Relaxed structures: Bi2Te3 on MgAl2Se4

In the stack, the two sheets are strained by up to about 3% to share a cell.

The stack (Al8Bi6Mg4Se16Te9), relaxed in r2SCAN+rVV10:
43
Lattice="7.6556 0 0 -3.8278 6.63 0 0 0 34.7424" pbc="T T F"
Se 0 0 6.985
Se 3.828 0 6.985
Se -1.914 3.315 6.985
Se 1.914 3.315 6.985
Al 0 2.21 8.055
Al 3.828 2.21 8.055
Al -1.914 5.525 8.055
Al 1.914 5.525 8.055
Se 0.001 2.21 10.334
Se 3.829 2.21 10.335
Se -1.913 5.525 10.335
Se 1.914 5.525 10.335
Mg 0 0.001 11.777
Mg 3.829 0.001 11.778
Mg -1.913 3.316 11.778
Mg 1.914 3.315 11.778
Se 1.914 1.104 13.234
Se 5.744 1.107 13.232
Se 0 4.419 13.231
Se 3.825 4.422 13.235
Al 1.911 1.102 15.515
Al 5.751 1.108 15.512
Al 0.001 4.415 15.51
Al 3.82 4.425 15.516
Se 0.002 0.002 16.604
Se 1.909 3.308 16.594
Se 5.733 3.323 16.584
Se 0.012 6.627 16.57
Te 2.841 0.173 20.231
Te -0.954 2.366 20.22
Te 2.87 4.601 20.215
Bi 0.308 0.17 21.922
Bi 4.137 2.382 21.924
Bi 0.312 4.587 21.925
Te 5.406 0.17 23.971
Te 1.589 2.385 23.968
Te -2.238 4.585 23.97
Bi 2.863 0.169 26.018
Bi -0.968 2.381 26.017
Bi 2.861 4.589 26.017
Te 0.31 0.17 27.719
Te 4.139 2.38 27.718
Te 0.311 4.59 27.718
